Relaxed crystal structures

Ta3AlB8 (P6/mmm), relaxed in r2SCAN:
{"group": "P6/mmm", "cell": {"a": 6.117, "c": 3.305}, "sites": [["Al", "1a", 0, 0, 0], ["Ta", "3f", 0.5, 0, 0], ["B", "2d", "1/3", "2/3", 0.5], ["B", "6m", 0.1637, 0.3274, 0.5]]}

ScMoB4 (Immm), relaxed in PBEsol:
{"group": "Immm", "cell": {"a": 3.074, "b": 5.292, "c": 6.592}, "sites": [["Sc", "2a", 0, 0, 0], ["Mo", "2c", 0.5, 0.5, 0], ["B", "8l", 0, 0.3353, 0.2513]]}
